Relaxed structures from a DFT study of Ti(HCl)(NH2)Cl adsorbed on N/Ti-terminated TiN(100)

They can include metastable forms and reference structures, such as a clean host or a free molecule. Learned potentials proposed many of the starting structures, and made any amorphous part.

A slab (Cl2H3N49Ti49), relaxed in rev-vdW-DF2 with the first 48 atoms held:
103
Lattice="10.7848 0 0 -4.148 9.9552 0 0 0 25" pbc="T T F"
N 0.01 0 6
Ti 2.084 0.415 6
N 4.158 0.83 6
Ti 6.232 1.244 6
N 8.306 1.659 6
Ti -0.405 2.074 6
N 1.669 2.489 6
Ti 3.743 2.904 6
N 5.817 3.318 6
Ti 7.891 3.733 6
N -0.82 4.148 6
Ti 1.254 4.563 6
N 3.328 4.978 6
Ti 5.402 5.392 6
N 7.476 5.807 6
Ti -1.234 6.222 6
N 0.84 6.637 6
Ti 2.914 7.052 6
N 4.988 7.466 6
Ti 7.062 7.881 6
N -1.649 8.296 6
Ti 0.425 8.711 6
N 2.499 9.126 6
Ti 4.573 9.54 6
Ti 0.01 0 8.115
N 2.084 0.415 8.115
Ti 4.158 0.83 8.115
N 6.232 1.244 8.115
Ti 8.306 1.659 8.115
N -0.405 2.074 8.115
Ti 1.669 2.489 8.115
N 3.743 2.904 8.115
Ti 5.817 3.318 8.115
N 7.891 3.733 8.115
Ti -0.82 4.148 8.115
N 1.254 4.563 8.115
Ti 3.328 4.978 8.115
N 5.402 5.392 8.115
Ti 7.476 5.807 8.115
N -1.234 6.222 8.115
Ti 0.84 6.637 8.115
N 2.914 7.052 8.115
Ti 4.988 7.466 8.115
N 7.062 7.881 8.115
Ti -1.649 8.296 8.115
N 0.425 8.711 8.115
Ti 2.499 9.126 8.115
N 4.573 9.54 8.115
N 0.012 0.001 10.241
Ti 2.106 0.399 10.227
N 4.158 0.824 10.246
Ti 6.22 1.226 10.229
N 8.305 1.659 10.24
Ti -0.402 2.068 10.209
N 1.669 2.49 10.239
Ti 3.746 2.885 10.22
N 5.818 3.318 10.237
Ti 7.89 3.733 10.21
N -0.82 4.148 10.237
Ti 1.252 4.59 10.221
N 3.328 4.98 10.238
Ti 5.399 5.396 10.209
N 7.479 5.808 10.24
Ti -1.214 6.241 10.229
N 0.84 6.64 10.243
Ti 2.884 7.068 10.234
N 4.985 7.465 10.243
Ti 7.071 7.886 10.22
Ti 4.564 9.537 10.218
N -1.645 8.296 10.259
Ti 0.427 8.707 10.342
N 2.496 9.125 10.253
Ti 0.003 0.015 12.232
Ti 8.312 1.678 12.231
Ti 1.651 2.495 12.223
Ti 5.831 3.326 12.227
Ti -0.832 4.137 12.223
Ti 3.347 4.971 12.222
Ti 7.471 5.789 12.23
Ti 5 7.454 12.233
Ti 4.136 0.914 12.313
Ti -1.731 8.28 12.302
Ti 2.585 9.149 12.312
N 2.062 0.425 12.359
N 6.25 1.269 12.363
N -0.406 2.075 12.379
N 3.74 2.93 12.355
N 7.892 3.733 12.383
N 1.258 4.536 12.364
N 5.405 5.392 12.38
N -1.254 6.2 12.371
Ti 0.85 6.558 12.361
N 2.941 7.039 12.371
N 7.054 7.878 12.393
N 0.426 8.718 12.408
N 4.586 9.546 12.394
Ti 0.554 8.701 14.3
N 0.806 6.703 14.549
H 0.027 6.167 14.945
Cl 4.061 0.954 14.97
H 1.671 6.391 15.001
H 5.513 0.224 16.442
Cl 1.899 9.025 16.801

A slab (Cl2H3N49Ti49), relaxed in rev-vdW-DF2 with the first 48 atoms held:
103
Lattice="10.7848 0 0 -4.148 9.9552 0 0 0 25" pbc="T T F"
N 0.01 0 6
Ti 2.084 0.415 6
N 4.158 0.83 6
Ti 6.232 1.244 6
N 8.306 1.659 6
Ti -0.405 2.074 6
N 1.669 2.489 6
Ti 3.743 2.904 6
N 5.817 3.318 6
Ti 7.891 3.733 6
N -0.82 4.148 6
Ti 1.254 4.563 6
N 3.328 4.978 6
Ti 5.402 5.392 6
N 7.476 5.807 6
Ti -1.234 6.222 6
N 0.84 6.637 6
Ti 2.914 7.052 6
N 4.988 7.466 6
Ti 7.062 7.881 6
N -1.649 8.296 6
Ti 0.425 8.711 6
N 2.499 9.126 6
Ti 4.573 9.54 6
Ti 0.01 0 8.115
N 2.084 0.415 8.115
Ti 4.158 0.83 8.115
N 6.232 1.244 8.115
Ti 8.306 1.659 8.115
N -0.405 2.074 8.115
Ti 1.669 2.489 8.115
N 3.743 2.904 8.115
Ti 5.817 3.318 8.115
N 7.891 3.733 8.115
Ti -0.82 4.148 8.115
N 1.254 4.563 8.115
Ti 3.328 4.978 8.115
N 5.402 5.392 8.115
Ti 7.476 5.807 8.115
N -1.234 6.222 8.115
Ti 0.84 6.637 8.115
N 2.914 7.052 8.115
Ti 4.988 7.466 8.115
N 7.062 7.881 8.115
Ti -1.649 8.296 8.115
N 0.425 8.711 8.115
Ti 2.499 9.126 8.115
N 4.573 9.54 8.115
Ti 2.058 0.407 10.22
N 4.157 0.83 10.239
Ti 6.258 1.232 10.231
Ti -0.418 2.046 10.232
N 1.668 2.489 10.238
Ti 3.75 2.904 10.209
N 5.817 3.317 10.241
Ti 7.89 3.721 10.218
N -0.819 4.145 10.241
Ti 1.255 4.564 10.21
N 3.328 4.978 10.239
Ti 5.402 5.401 10.22
N 7.477 5.811 10.242
Ti -1.239 6.224 10.209
N 0.839 6.636 10.237
Ti 2.922 7.069 10.225
Ti 7.039 7.904 10.231
N -1.65 8.296 10.238
Ti 0.443 8.715 10.22
N 2.504 9.129 10.246
N -4.141 9.954 10.243
N 8.307 1.656 10.253
N 4.987 7.47 10.259
Ti 4.577 9.543 10.342
Ti 4.147 0.844 12.223
Ti 1.673 2.504 12.224
Ti 5.799 3.323 12.233
Ti -0.804 4.162 12.23
Ti 3.313 4.967 12.23
Ti 7.492 5.804 12.232
Ti 0.836 6.62 12.226
Ti -1.633 8.283 12.221
Ti 8.288 1.747 12.313
Ti 4.997 7.383 12.302
Ti 2.413 9.104 12.313
Ti 0.089 0.009 12.362
N 2.11 0.422 12.363
N 6.21 1.262 12.362
N -0.389 2.102 12.371
N 3.741 2.906 12.379
N 7.89 3.747 12.395
N 1.254 4.562 12.383
N 5.401 5.384 12.393
N -1.233 6.22 12.38
N 2.901 7.027 12.359
N 7.08 7.861 12.371
N 0.399 8.704 12.355
N 4.565 9.541 12.408
Ti 4.582 9.665 14.299
N 6.58 9.919 14.549
H -3.668 9.14 14.941
H 0.253 0.828 15.004
Cl 2.376 9.028 14.969
H 7.244 0.549 16.45
Cl 8.401 1.076 16.803
